Relaxed structures from a DFT study of one Sn atom on free-standing pristine monolayer GaSe

They can include metastable forms and reference structures, such as a clean host or a free molecule. Learned potentials proposed many of the starting structures, and made any amorphous part.

A slab (Ga32Se32Sn), relaxed in r2SCAN+rVV10:
65
Lattice="15.0029 0 0 -7.5014 12.9929 0 0 0 19" pbc="T T F"
Se 1.873 1.125 5.835
Se 13.125 1.125 5.836
Se 5.617 7.604 5.844
Se 9.381 7.603 5.844
Se -3.743 10.849 5.836
Se 3.739 10.849 5.837
Se 5.624 1.109 5.854
Se 9.374 1.109 5.854
Se -0.002 4.355 5.869
Se 3.749 4.363 5.852
Se 7.499 4.36 5.858
Se 11.25 4.362 5.853
Se -1.879 7.606 5.863
Se 1.874 7.606 5.863
Se -0.002 10.852 5.852
Se 7.5 10.859 5.888
Ga -0.002 2.184 7.02
Ga 3.748 2.196 7.011
Ga 7.499 2.191 7.011
Ga 11.25 2.196 7.011
Ga -1.88 5.44 7.018
Ga 1.876 5.44 7.018
Ga 5.622 5.442 7.013
Ga 9.376 5.442 7.014
Ga -3.757 8.693 7.014
Ga -0.002 8.691 7.017
Ga 3.752 8.692 7.014
Ga 7.5 8.67 6.999
Ga -1.876 11.935 7.01
Ga 1.872 11.935 7.011
Ga -5.601 11.957 6.99
Ga 5.598 11.957 6.991
Ga 3.739 2.187 9.445
Ga 7.499 2.189 9.441
Ga 11.258 2.186 9.445
Ga -1.88 5.437 9.448
Ga 1.875 5.437 9.448
Ga 5.621 5.436 9.447
Ga 9.377 5.437 9.447
Ga 7.499 8.603 9.43
Ga -3.758 8.694 9.449
Ga -0.003 8.689 9.447
Ga 3.752 8.693 9.449
Ga -1.879 11.932 9.444
Ga 1.873 11.933 9.445
Ga -5.555 11.98 9.418
Ga 5.55 11.981 9.419
Ga -0.002 2.176 9.458
Se 7.5 10.864 10.47
Se 1.874 1.106 10.636
Se 5.623 1.108 10.596
Se 9.374 1.108 10.597
Se 13.124 1.107 10.636
Se -0.002 4.352 10.602
Se 3.749 4.352 10.604
Se 7.499 4.354 10.6
Se 11.248 4.352 10.605
Se -1.881 7.606 10.602
Se 1.875 7.606 10.602
Se 5.618 7.597 10.621
Se 9.38 7.598 10.622
Se -3.75 10.854 10.624
Se -0.003 10.855 10.604
Se 3.744 10.854 10.623
Sn 7.548 11.323 13.165

A slab (Ga32Se32Sn), relaxed in r2SCAN+rVV10:
65
Lattice="15.0029 0 0 -7.5014 12.9929 0 0 0 19" pbc="T T F"
Se 5.606 1.098 5.844
Se 13.089 1.095 5.835
Se -0.025 4.362 5.836
Se 3.725 4.358 5.844
Se -3.766 10.842 5.837
Se 7.463 10.84 5.835
Se 1.846 1.1 5.887
Se 9.348 1.101 5.852
Se 7.475 4.35 5.857
Se 11.228 4.351 5.854
Se -1.898 7.6 5.852
Se 1.851 7.598 5.862
Se 5.598 7.597 5.852
Se 9.353 7.599 5.854
Se -0.026 10.848 5.862
Se 3.729 10.849 5.868
Ga -0.056 2.199 6.99
Ga 3.742 2.195 6.999
Ga 7.476 2.183 7.013
Ga 11.224 2.183 7.01
Ga -1.899 5.436 7.01
Ga 1.849 5.429 7.013
Ga 5.599 5.434 7.013
Ga 9.353 5.434 7.011
Ga -3.773 8.682 7.01
Ga -0.026 8.681 7.016
Ga 3.728 8.68 7.018
Ga 7.473 8.68 7.011
Ga -5.655 11.897 6.99
Ga -1.905 11.931 7.014
Ga 1.85 11.933 7.018
Ga 5.608 11.934 7.019
Ga -0.1 2.227 9.418
Ga 3.8 2.228 9.43
Ga 7.481 2.185 9.446
Ga 11.237 2.181 9.445
Ga -1.896 5.435 9.444
Ga 1.849 5.427 9.449
Ga 5.603 5.438 9.446
Ga 9.355 5.435 9.44
Ga -3.772 8.685 9.444
Ga -0.025 8.682 9.447
Ga 3.731 8.682 9.448
Ga 7.477 8.692 9.445
Ga -5.652 11.844 9.418
Ga -1.907 11.932 9.449
Ga 1.853 11.934 9.448
Ga 5.615 11.938 9.457
Se 1.842 1.098 10.469
Se 5.612 1.102 10.621
Se 9.356 1.106 10.604
Se 13.105 1.105 10.636
Se -0.026 4.354 10.623
Se 3.731 4.36 10.621
Se 7.48 4.353 10.6
Se 11.229 4.352 10.596
Se -1.901 7.599 10.603
Se 1.852 7.597 10.601
Se 5.607 7.601 10.604
Se 9.354 7.6 10.596
Se -3.773 10.844 10.623
Se -0.026 10.85 10.601
Se 7.48 10.848 10.636
Se 3.731 10.85 10.601
Sn 1.448 0.88 13.165

A slab (Ga32Se32Sn), relaxed in r2SCAN+rVV10:
65
Lattice="15.0029 0 0 -7.5014 12.9929 0 0 0 19" pbc="T T F"
Se 1.889 1.077 5.836
Se 9.372 1.081 5.844
Se 0.001 4.345 5.837
Se 11.254 4.34 5.844
Se 3.742 10.824 5.837
Se 7.516 10.822 5.835
Se 5.63 1.083 5.853
Se 13.132 1.083 5.887
Se 3.751 4.334 5.855
Se 7.503 4.333 5.858
Se -1.875 7.58 5.863
Se 1.874 7.583 5.853
Se 5.626 7.582 5.854
Se 9.381 7.579 5.853
Se -3.753 10.832 5.869
Se 0.001 10.831 5.863
Ga 0.031 2.181 6.99
Ga 3.754 2.166 7.012
Ga 7.502 2.166 7.014
Ga 11.237 2.177 6.999
Ga -1.873 5.411 7.014
Ga 1.875 5.418 7.011
Ga 5.626 5.417 7.012
Ga 9.379 5.417 7.014
Ga -3.752 8.663 7.019
Ga 0.002 8.663 7.017
Ga 3.749 8.665 7.011
Ga 7.505 8.663 7.011
Ga -5.632 11.917 7.02
Ga -1.874 11.915 7.018
Ga 1.881 11.914 7.014
Ga 5.63 11.88 6.99
Ga 0.075 2.209 9.419
Ga 3.741 2.163 9.446
Ga 7.497 2.167 9.447
Ga 11.178 2.21 9.43
Ga -1.873 5.409 9.449
Ga 1.871 5.417 9.445
Ga 5.623 5.417 9.441
Ga 9.375 5.42 9.447
Ga -3.755 8.663 9.449
Ga 0.001 8.663 9.447
Ga 3.748 8.667 9.445
Ga 7.501 8.674 9.446
Ga 5.627 11.826 9.418
Ga -1.877 11.916 9.448
Ga 1.882 11.913 9.449
Ga -5.64 11.92 9.458
Se 13.136 1.079 10.469
Se 1.873 1.087 10.637
Se 5.622 1.088 10.605
Se 9.367 1.084 10.621
Se 0.002 4.336 10.624
Se 3.749 4.333 10.597
Se 7.499 4.335 10.601
Se 11.248 4.342 10.622
Se -1.877 7.579 10.602
Se 1.876 7.581 10.604
Se 5.625 7.582 10.597
Se 9.372 7.583 10.605
Se -3.755 10.832 10.602
Se 0.001 10.832 10.602
Se 3.749 10.826 10.623
Se 7.498 10.83 10.637
Sn 13.53 0.848 13.165

A slab (Ga32Se32Sn), relaxed in r2SCAN+rVV10:
65
Lattice="15.0029 0 0 -7.5014 12.9929 0 0 0 19" pbc="T T F"
Se 1.85 1.131 6.331
Se 5.623 1.075 6.347
Se 9.371 1.074 6.346
Se 13.148 1.134 6.329
Se 7.498 4.319 6.33
Se 3.745 4.378 6.336
Se 11.254 4.381 6.328
Se -0.002 4.416 6.369
Se -1.897 7.635 6.387
Se 1.895 7.636 6.387
Se -3.79 10.846 6.427
Se 3.786 10.849 6.426
Se 7.499 10.764 6.386
Se -0.001 10.853 6.425
Se 5.711 7.633 6.614
Se 9.29 7.631 6.616
Ga -0.002 2.244 7.497
Ga 3.751 2.196 7.46
Ga 7.496 2.161 7.506
Ga 11.244 2.199 7.453
Ga 5.641 5.369 7.544
Ga 9.358 5.365 7.543
Ga -1.896 5.469 7.531
Ga 1.892 5.47 7.533
Ga -5.691 11.96 7.5
Ga 5.688 11.965 7.502
Ga -3.748 8.688 7.612
Ga -0.001 8.679 7.562
Ga 3.745 8.691 7.61
Ga -1.901 11.926 7.559
Ga 1.899 11.926 7.559
Ga 7.501 8.795 7.898
Ga 7.497 2.126 9.944
Ga 3.783 2.186 9.885
Ga 11.211 2.195 9.876
Ga -0.005 2.3 9.932
Ga -6.007 11.992 9.925
Ga 6.009 11.999 9.924
Ga 5.618 5.29 9.954
Ga 9.384 5.285 9.952
Ga -1.904 5.481 9.969
Ga 1.899 5.482 9.97
Ga -3.787 8.672 10.027
Ga 0.001 8.682 9.994
Ga 3.788 8.676 10.026
Ga -1.978 11.901 9.989
Ga 1.974 11.905 9.99
Ga 7.51 8.644 10.445
Se 5.595 1.082 11.107
Se 9.402 1.087 11.104
Se 1.875 1.177 11.059
Se 13.112 1.187 11.05
Se 3.715 4.285 11.118
Se 7.499 4.253 11.144
Se 11.283 4.285 11.118
Se -0.002 4.43 11.114
Se -4 10.891 11.076
Se 0 10.86 11.113
Se 4.001 10.896 11.075
Se 5.526 7.381 11.156
Se 9.483 7.371 11.159
Se -1.879 7.631 11.169
Se 1.881 7.633 11.169
Sn 7.48 12.117 12.535
Se 7.535 9.621 12.672

A slab (Ga32Se32Sn), relaxed in r2SCAN+rVV10:
65
Lattice="15.0029 0 0 -7.5014 12.9929 0 0 0 19" pbc="T T F"
Se 1.895 1.181 6.264
Se 13.105 1.181 6.263
Se -3.705 10.796 6.3
Se 3.701 10.796 6.3
Se 5.63 1.099 6.391
Se 9.371 1.099 6.391
Se -0.002 4.378 6.418
Se 3.783 4.414 6.384
Se 7.5 4.381 6.408
Se 11.217 4.414 6.385
Se -1.903 7.605 6.441
Se 1.9 7.604 6.441
Se -0.002 10.828 6.378
Se 5.743 7.703 6.763
Se 9.257 7.703 6.763
Se 7.5 10.899 6.752
Ga -0.001 2.169 7.487
Ga 3.75 2.224 7.501
Ga 7.5 2.198 7.544
Ga 11.251 2.223 7.501
Ga -1.882 11.904 7.526
Ga 1.878 11.904 7.526
Ga -5.432 12.062 7.482
Ga 5.429 12.062 7.481
Ga -1.897 5.436 7.576
Ga 1.894 5.436 7.576
Ga 5.644 5.41 7.639
Ga 9.356 5.41 7.639
Ga -0.001 8.679 7.569
Ga -3.724 8.733 7.651
Ga 3.721 8.733 7.651
Ga 7.5 8.842 8.12
Ga -0.001 2.136 9.928
Ga 3.749 2.192 9.938
Ga 11.252 2.192 9.938
Ga -5.241 12.041 9.874
Ga 5.236 12.04 9.873
Ga 7.5 2.172 9.973
Ga 5.597 5.31 10.049
Ga 9.403 5.309 10.049
Ga -1.89 5.404 10.005
Ga 1.887 5.404 10.005
Ga -0.002 8.659 10.002
Ga -1.859 11.887 9.967
Ga 1.855 11.887 9.967
Ga -3.707 8.693 10.082
Ga 3.704 8.693 10.082
Ga 7.5 8.448 10.705
Sn 7.499 11.206 10.662
Se 1.906 1.132 11.128
Se 5.615 1.079 11.089
Se 9.385 1.079 11.089
Se 13.095 1.131 11.128
Se -0.002 4.293 11.106
Se -0.002 10.83 11.142
Se 3.717 4.277 11.189
Se 7.5 4.284 11.218
Se 11.283 4.276 11.19
Se -1.841 7.559 11.188
Se 1.838 7.559 11.188
Se 5.436 7.392 11.297
Se 9.564 7.391 11.297
Se -3.654 10.845 11.262
Se 3.65 10.844 11.262
Se 7.5 9.866 12.736

A slab (Ga32Se32Sn), relaxed in r2SCAN+rVV10:
65
Lattice="15.0029 0 0 -7.5014 12.9929 0 0 0 19" pbc="T T F"
Se 3.996 10.459 6.417
Se 7.743 10.769 7.321
Se 13.123 1.155 7.377
Se 5.738 7.486 7.449
Se 0.03 4.324 7.486
Se 3.792 4.312 7.481
Se 7.554 4.29 7.528
Se 9.485 7.537 7.498
Se 1.854 7.59 7.526
Se 9.359 1.043 7.598
Se 1.92 1.081 7.571
Se 5.672 1.069 7.636
Se 11.294 4.298 7.569
Se -1.821 7.591 7.556
Se -3.653 10.828 7.558
Se 0.096 10.874 7.596
Ga 5.537 11.715 7.673
Ga 3.84 8.83 8.218
Ga 1.918 5.392 8.637
Ga 7.585 8.639 8.567
Ga 0.022 2.148 8.689
Ga 11.245 2.113 8.706
Ga 3.786 2.191 8.719
Ga -1.815 5.405 8.682
Ga 5.671 5.37 8.656
Ga 9.412 5.394 8.692
Ga -3.697 8.666 8.707
Ga 0.021 8.716 8.731
Ga -5.549 11.912 8.719
Ga 7.541 2.181 8.776
Ga -1.807 11.886 8.782
Ga 1.698 12.048 9.004
Ga 3.931 11.249 9.614
Sn 6.558 12.399 10.345
Ga 3.762 8.816 10.868
Ga 7.575 8.697 10.998
Ga 3.774 2.205 11.146
Ga 0.014 2.287 11.14
Ga -1.841 5.425 11.109
Ga 1.915 5.43 11.059
Ga 5.628 5.429 11.073
Ga 9.391 5.421 11.119
Ga -3.723 8.669 11.145
Ga 11.255 2.141 11.155
Ga 7.525 2.236 11.216
Ga -0.03 8.74 11.165
Ga -5.515 11.867 11.165
Ga -1.867 11.892 11.228
Ga 1.531 12.062 11.433
Se 5.595 7.693 12.041
Se 1.98 7.665 12.075
Se 3.675 10.969 12.076
Se 1.882 1.101 12.247
Se 9.376 7.588 12.249
Se 7.544 10.789 12.241
Se 5.631 1.112 12.32
Se 13.165 1.114 12.259
Se 11.281 4.34 12.251
Se 0.058 4.431 12.306
Se 3.767 4.385 12.284
Se 7.488 4.43 12.316
Se -1.859 7.561 12.297
Se -3.716 10.797 12.386
Se 9.371 1.261 12.504
Se -0.171 10.759 12.583

A slab (Ga32Se32Sn), relaxed in r2SCAN+rVV10:
65
Lattice="15.0029 0 0 -7.5014 12.9929 0 0 0 19" pbc="T T F"
Se 7.812 10.601 6.516
Se 3.52 10.663 6.741
Se 5.646 1.084 7.118
Se 13.124 1.095 7.096
Se 0 4.346 7.147
Se 3.752 4.323 7.104
Se 7.521 4.308 7.113
Se 9.454 7.499 7.095
Se -1.851 7.555 7.104
Se 5.618 7.575 7.139
Se -3.673 10.811 7.063
Se 1.843 1.104 7.235
Se 11.292 4.258 7.24
Se 1.865 7.545 7.154
Se 0.028 10.836 7.183
Se 9.434 1.08 7.275
Ga 5.68 11.419 7.427
Ga 7.585 8.705 8.109
Ga -3.706 8.663 8.248
Ga 3.723 8.7 8.24
Ga -5.674 11.818 8.159
Ga 3.785 2.175 8.292
Ga 7.491 2.169 8.319
Ga -1.847 5.426 8.331
Ga 1.881 5.383 8.299
Ga 5.635 5.383 8.265
Ga 9.391 5.373 8.301
Ga -0.011 8.645 8.292
Ga -1.878 11.919 8.289
Ga 1.961 11.855 8.303
Ga 11.34 2.106 8.443
Ga -0.049 2.195 8.379
Sn 6.578 12.472 9.486
Ga 7.488 8.785 10.575
Ga -5.641 11.853 10.635
Ga 3.772 2.196 10.717
Ga 7.478 2.193 10.747
Ga 1.879 5.414 10.723
Ga 5.62 5.407 10.692
Ga 9.347 5.45 10.715
Ga -3.73 8.687 10.683
Ga -0.023 8.665 10.718
Ga 3.74 8.768 10.705
Ga -1.906 11.935 10.712
Ga -1.857 5.457 10.767
Ga 1.897 11.875 10.768
Ga -0.106 2.177 10.854
Ga 11.325 2.219 10.908
Ga 5.256 12.186 11.57
Se 5.646 7.635 11.732
Se 1.874 1.049 11.773
Se 1.894 7.605 11.83
Se 9.328 7.656 11.77
Se 5.617 1.094 11.905
Se 9.364 1.081 11.877
Se 0.021 4.412 11.948
Se 3.758 4.352 11.894
Se 7.487 4.363 11.9
Se 11.219 4.441 11.924
Se -1.887 7.619 11.909
Se -3.745 10.827 11.865
Se -0.035 10.843 11.851
Se 7.508 10.823 11.943
Se 3.499 10.718 12.258
Se 13.087 1.454 12.484

A slab (Ga32Se32Sn), relaxed in r2SCAN+rVV10:
65
Lattice="15.0029 0 0 -7.5014 12.9929 0 0 0 19" pbc="T T F"
Se 7.501 10.826 5.767
Se 1.859 1.151 6.975
Se 13.14 1.154 6.972
Se 5.551 7.553 6.965
Se 9.444 7.555 6.969
Se -3.696 10.778 6.97
Se 3.694 10.779 6.97
Se 5.621 1.081 7.12
Se 9.377 1.082 7.12
Se -0.002 4.313 7.141
Se 7.5 4.333 7.118
Se -1.89 7.586 7.141
Se 1.885 7.586 7.14
Se 3.766 4.318 7.172
Se 11.232 4.32 7.172
Se -0.001 10.848 7.172
Ga 7.496 8.972 7.486
Ga -5.897 11.749 7.49
Ga 5.895 11.753 7.488
Ga -0.002 2.112 8.262
Ga 3.721 2.114 8.276
Ga 11.277 2.115 8.273
Ga 7.499 2.165 8.277
Ga -1.873 5.415 8.279
Ga 1.869 5.416 8.28
Ga 5.654 5.462 8.269
Ga 9.345 5.463 8.271
Ga -3.798 8.687 8.258
Ga -0.002 8.657 8.282
Ga 3.793 8.687 8.255
Ga -1.933 11.912 8.274
Ga 1.931 11.912 8.273
Sn 7.499 10.828 9.498
Ga -0.002 2.115 10.726
Ga 3.723 2.116 10.712
Ga 11.278 2.116 10.71
Ga 7.5 2.167 10.704
Ga -1.873 5.418 10.696
Ga 1.869 5.417 10.696
Ga 5.655 5.464 10.705
Ga 9.345 5.463 10.707
Ga -3.796 8.689 10.722
Ga 0.001 8.657 10.699
Ga 3.796 8.689 10.72
Ga -1.935 11.912 10.71
Ga 1.931 11.913 10.71
Ga 7.505 8.979 11.507
Ga -5.9 11.76 11.511
Ga 5.896 11.754 11.511
Se -0.002 4.32 11.837
Se 3.768 4.324 11.807
Se 11.233 4.322 11.807
Se -1.888 7.588 11.837
Se 1.889 7.587 11.836
Se -0.002 10.848 11.808
Se 5.624 1.082 11.863
Se 9.377 1.083 11.862
Se 7.499 4.335 11.859
Se 1.861 1.164 12.018
Se 13.139 1.159 12.015
Se 5.556 7.557 12.008
Se 9.449 7.554 12.012
Se -3.695 10.779 12.012
Se 3.691 10.778 12.012
Se 7.501 10.829 13.233

A slab (Ga32Se32Sn), relaxed in r2SCAN+rVV10:
65
Lattice="15.0029 0 0 -7.5014 12.9929 0 0 0 19" pbc="T T F"
Sn 6.162 11.623 6.387
Se 8.399 10.332 7.051
Se 1.83 1.084 7.73
Se 5.625 7.654 7.729
Se 5.629 1.102 7.776
Se 9.337 1.131 7.84
Se 0.006 4.346 7.78
Se 11.254 4.335 7.811
Se 3.745 4.359 7.751
Se 7.509 4.355 7.776
Se 9.5 7.44 7.775
Se -1.802 7.562 7.776
Se 1.886 7.603 7.779
Se -3.547 10.828 7.773
Se 0.02 10.862 7.812
Se 13.025 1.248 7.869
Se 3.58 10.869 7.863
Ga 7.628 8.702 8.728
Ga -5.577 11.816 8.727
Ga -0.007 2.197 8.945
Ga 3.736 2.175 8.891
Ga 1.876 5.439 8.926
Ga 5.632 5.457 8.89
Ga -3.675 8.644 8.899
Ga 3.741 8.689 8.943
Ga 5.68 11.904 8.933
Ga 7.455 2.217 8.97
Ga 11.159 2.247 9.042
Ga -1.866 5.413 8.961
Ga 9.399 5.363 8.989
Ga 0.028 8.692 8.96
Ga -1.799 11.953 8.988
Ga 1.784 11.988 9.041
Ga 7.516 8.765 11.195
Ga -5.686 11.883 11.194
Ga 3.74 2.184 11.324
Ga 5.627 5.45 11.323
Ga -3.724 8.671 11.32
Ga -0.021 2.193 11.367
Ga 7.47 2.208 11.408
Ga -1.879 5.43 11.398
Ga 1.87 5.442 11.356
Ga 9.366 5.414 11.402
Ga 0.005 8.693 11.396
Ga 3.738 8.703 11.365
Ga -1.861 11.957 11.402
Ga 5.561 11.972 11.358
Ga 11.213 2.216 11.466
Ga 1.836 11.956 11.464
Se 1.866 1.039 12.411
Se 5.68 7.646 12.41
Se 9.345 7.646 12.421
Se -3.803 10.858 12.422
Se 7.48 10.865 12.446
Se 0.012 4.349 12.538
Se 3.753 4.355 12.485
Se -1.875 7.604 12.539
Se 1.888 7.598 12.537
Se 5.587 1.128 12.554
Se 9.331 1.134 12.613
Se 13.117 1.128 12.561
Se 7.464 4.379 12.553
Se 11.248 4.388 12.604
Se -0.029 10.84 12.601
Se 3.729 10.851 12.561

A slab (Ga32Se32Sn), relaxed in r2SCAN+rVV10:
65
Lattice="15.0029 0 0 -7.5014 12.9929 0 0 0 19" pbc="T T F"
Se 1.875 1.113 6.439
Se 5.66 1.114 6.383
Se 9.406 1.11 6.442
Se 3.743 4.374 6.387
Se 7.528 4.36 6.437
Se -3.746 10.837 6.442
Se 0.013 10.826 6.401
Se -0.024 4.333 6.457
Se 11.241 4.335 6.507
Se -1.901 7.583 6.459
Se 1.862 7.59 6.456
Se 13.128 1.021 6.587
Se 5.645 7.632 6.568
Se 9.313 7.626 6.581
Se 3.791 10.843 6.575
Se 7.514 10.849 6.553
Ga 3.781 2.203 7.529
Ga -1.854 11.94 7.54
Ga 0.01 2.18 7.632
Ga 7.521 2.189 7.585
Ga -1.882 5.426 7.637
Ga 1.867 5.415 7.596
Ga 5.627 5.399 7.586
Ga -3.752 8.687 7.632
Ga -0.019 8.678 7.601
Ga 1.849 11.94 7.597
Ga -5.575 11.96 7.647
Ga 11.253 2.166 7.671
Ga 9.367 5.43 7.667
Ga 3.712 8.655 7.673
Ga 7.477 8.745 7.796
Ga 5.676 11.865 7.804
Ga 3.836 2.241 9.951
Ga 7.536 2.196 10.023
Ga 5.594 5.35 9.999
Ga 1.855 5.399 10.033
Ga -0.041 8.676 10.037
Ga 1.787 11.935 10.011
Ga -1.809 11.971 9.965
Ga -0.001 2.187 10.053
Ga 11.26 2.156 10.105
Ga -1.888 5.424 10.068
Ga 9.362 5.434 10.1
Ga 3.663 8.627 10.095
Ga -3.758 8.671 10.053
Ga -5.703 11.917 10.073
Ga 7.368 8.676 10.261
Ga 5.571 11.795 10.271
Se 1.974 1.254 11.13
Se -3.609 10.849 11.141
Se 5.652 1.117 11.157
Se 9.363 1.085 11.219
Se -0.018 4.336 11.216
Se 3.742 4.328 11.182
Se 7.482 4.337 11.213
Se 11.248 4.339 11.244
Se 5.493 7.423 11.217
Se 1.791 7.548 11.22
Se -1.901 7.588 11.217
Se -0.038 10.847 11.186
Se 3.537 10.81 11.225
Se 13.167 1.064 11.267
Se 9.367 7.628 11.265
Se 6.604 10.306 11.942
Sn -6.181 11.622 12.617

A slab (Ga32Se32Sn), relaxed in r2SCAN+rVV10:
65
Lattice="15.0029 0 0 -7.5014 12.9929 0 0 0 19" pbc="T T F"
Se 5.592 1.102 6.444
Se 9.338 1.106 6.384
Se 13.123 1.106 6.439
Se 7.471 4.352 6.439
Se 11.256 4.366 6.388
Se -0.018 10.818 6.403
Se 3.741 10.829 6.442
Se 0.02 4.326 6.458
Se 3.758 4.327 6.511
Se -1.866 7.582 6.459
Se 1.897 7.576 6.461
Se 1.87 1.013 6.588
Se 5.686 7.618 6.583
Se 9.353 7.624 6.57
Se -3.795 10.835 6.577
Se 7.485 10.841 6.553
Ga 11.217 2.195 7.53
Ga 1.849 11.932 7.541
Ga -0.014 2.172 7.631
Ga 7.477 2.182 7.587
Ga -1.872 5.407 7.598
Ga 1.878 5.419 7.64
Ga 9.372 5.391 7.587
Ga 0.015 8.67 7.603
Ga 3.748 8.679 7.633
Ga -1.853 11.933 7.599
Ga 5.572 11.952 7.646
Ga 3.745 2.157 7.674
Ga 5.633 5.422 7.669
Ga -3.716 8.647 7.675
Ga 7.522 8.737 7.797
Ga -5.68 11.856 7.805
Ga 7.462 2.189 10.025
Ga 11.162 2.235 9.952
Ga 9.405 5.341 10
Ga -1.859 5.391 10.035
Ga 0.038 8.669 10.039
Ga -1.79 11.928 10.013
Ga 1.805 11.964 9.965
Ga 3.739 2.147 10.108
Ga -0.003 2.179 10.052
Ga 1.884 5.417 10.07
Ga 5.637 5.427 10.102
Ga -3.667 8.619 10.096
Ga 3.755 8.664 10.054
Ga 5.699 11.911 10.071
Ga 7.632 8.668 10.262
Ga -5.575 11.787 10.273
Se 13.024 1.246 11.129
Se 3.607 10.843 11.14
Se 5.635 1.077 11.222
Se 9.346 1.11 11.158
Se 0.014 4.328 11.217
Se 3.75 4.332 11.245
Se 7.517 4.33 11.215
Se 11.256 4.321 11.185
Se 9.505 7.415 11.218
Se -1.795 7.54 11.221
Se 1.898 7.581 11.219
Se -3.541 10.802 11.226
Se 0.034 10.84 11.188
Se 1.83 1.056 11.268
Se 5.633 7.621 11.266
Se 8.396 10.297 11.943
Sn 6.178 11.611 12.616

A slab (Ga32Se32Sn), relaxed in r2SCAN+rVV10:
65
Lattice="15.0029 0 0 -7.5014 12.9929 0 0 0 19" pbc="T T F"
Se 13.155 1.161 7.003
Se 3.598 10.746 6.98
Se 7.634 10.773 7.019
Se 5.634 1.06 7.137
Se 9.339 1.069 7.111
Se 0.022 4.335 7.085
Se 3.766 4.332 7.118
Se 7.511 4.336 7.105
Se 11.267 4.355 7.056
Se -1.86 7.556 7.148
Se 1.856 7.553 7.119
Se 5.645 7.576 7.089
Se 9.416 7.565 7.128
Se -3.696 10.797 7.097
Se -0.032 10.802 7.102
Se 1.929 1.06 7.174
Ga 5.566 11.849 7.84
Ga 11.235 2.164 8.209
Ga 3.747 8.623 8.238
Ga 7.528 8.643 8.249
Ga 0.046 2.17 8.272
Ga 3.795 2.182 8.299
Ga 7.489 2.181 8.276
Ga -1.862 5.374 8.268
Ga 1.876 5.394 8.28
Ga 5.643 5.419 8.268
Ga 9.409 5.39 8.264
Ga -3.721 8.663 8.295
Ga 0 8.666 8.293
Ga -5.537 11.889 8.331
Ga -1.863 11.878 8.297
Ga 1.823 11.926 8.319
Ga 4.105 12.504 9.892
Sn 6.939 12.453 10.042
Ga 11.195 2.186 10.629
Ga 3.805 2.194 10.725
Ga 7.482 2.187 10.705
Ga 0.085 2.289 10.709
Ga -1.865 5.363 10.709
Ga 1.898 5.43 10.715
Ga 5.644 5.447 10.701
Ga 9.41 5.387 10.699
Ga -3.709 8.638 10.734
Ga -0.006 8.636 10.732
Ga 3.754 8.709 10.664
Ga 7.546 8.657 10.683
Ga -1.854 11.879 10.743
Ga -5.36 11.819 10.797
Ga 1.657 11.815 10.784
Se 9.337 1.076 11.833
Se 13.141 1.106 11.765
Se 9.399 7.547 11.847
Se 1.911 7.594 11.85
Se 5.636 7.628 11.828
Se 3.71 10.867 11.764
Se 1.942 1.086 11.852
Se 5.647 1.074 11.882
Se 11.261 4.308 11.889
Se 0.037 4.391 11.934
Se 3.782 4.361 11.875
Se 7.509 4.352 11.861
Se -1.861 7.512 11.872
Se 7.672 10.759 11.916
Se -3.59 10.74 12.02
Se -0.111 10.738 12.011

A slab (Ga32Se32Sn), relaxed in r2SCAN+rVV10:
65
Lattice="15.0029 0 0 -7.5014 12.9929 0 0 0 19" pbc="T T F"
Se 7.497 11.375 5.775
Se 13.083 1.391 7.346
Se 1.906 1.378 7.364
Ga -5.993 11.98 7.506
Ga 5.987 11.995 7.51
Se -3.819 10.81 7.636
Se 3.812 10.813 7.629
Se 5.628 1.127 7.672
Se 9.361 1.125 7.674
Se -0.005 4.473 7.717
Se -0.006 10.862 7.715
Se 3.798 4.421 7.773
Se 7.495 4.392 7.825
Se 11.19 4.424 7.776
Se -1.945 7.663 7.76
Se 1.934 7.665 7.765
Se 5.762 7.68 7.975
Se 9.228 7.682 7.969
Ga -0.01 2.209 8.684
Ga 3.729 2.186 8.806
Ga 11.264 2.186 8.801
Ga -1.95 11.958 8.807
Ga 1.943 11.953 8.805
Ga 7.495 2.187 8.881
Ga -1.905 5.489 8.891
Ga 1.894 5.489 8.893
Ga -0.006 8.696 8.873
Ga 5.639 5.468 9.022
Ga 9.349 5.473 9.022
Ga -3.833 8.707 8.976
Ga 3.823 8.716 8.976
Ga 7.496 8.68 9.433
Sn 7.485 11.302 9.626
Ga -0.01 2.079 11.151
Ga 3.702 2.076 11.241
Ga 11.291 2.072 11.237
Ga -1.927 11.892 11.24
Ga 1.915 11.889 11.239
Ga 7.494 2.136 11.309
Ga -1.883 5.395 11.311
Ga 1.872 5.394 11.312
Ga -0.007 8.633 11.296
Ga 9.397 5.358 11.45
Ga -3.786 8.599 11.419
Ga 3.773 8.603 11.419
Ga 5.592 5.356 11.45
Ga -5.904 11.698 11.699
Ga 5.886 11.688 11.71
Ga 7.5 8.402 11.848
Se 1.81 1.032 12.424
Se 5.592 1.041 12.42
Se 9.398 1.041 12.415
Se 13.178 1.028 12.427
Se -0.007 4.239 12.368
Se -0.007 10.838 12.377
Se 3.682 4.202 12.47
Se 11.309 4.2 12.463
Se -1.849 7.553 12.5
Se 1.837 7.552 12.498
Se -3.773 10.811 12.48
Se 3.752 10.808 12.493
Se 7.495 4.249 12.554
Se 5.452 7.404 12.788
Se 9.543 7.401 12.795
Se 7.499 10.544 13.225
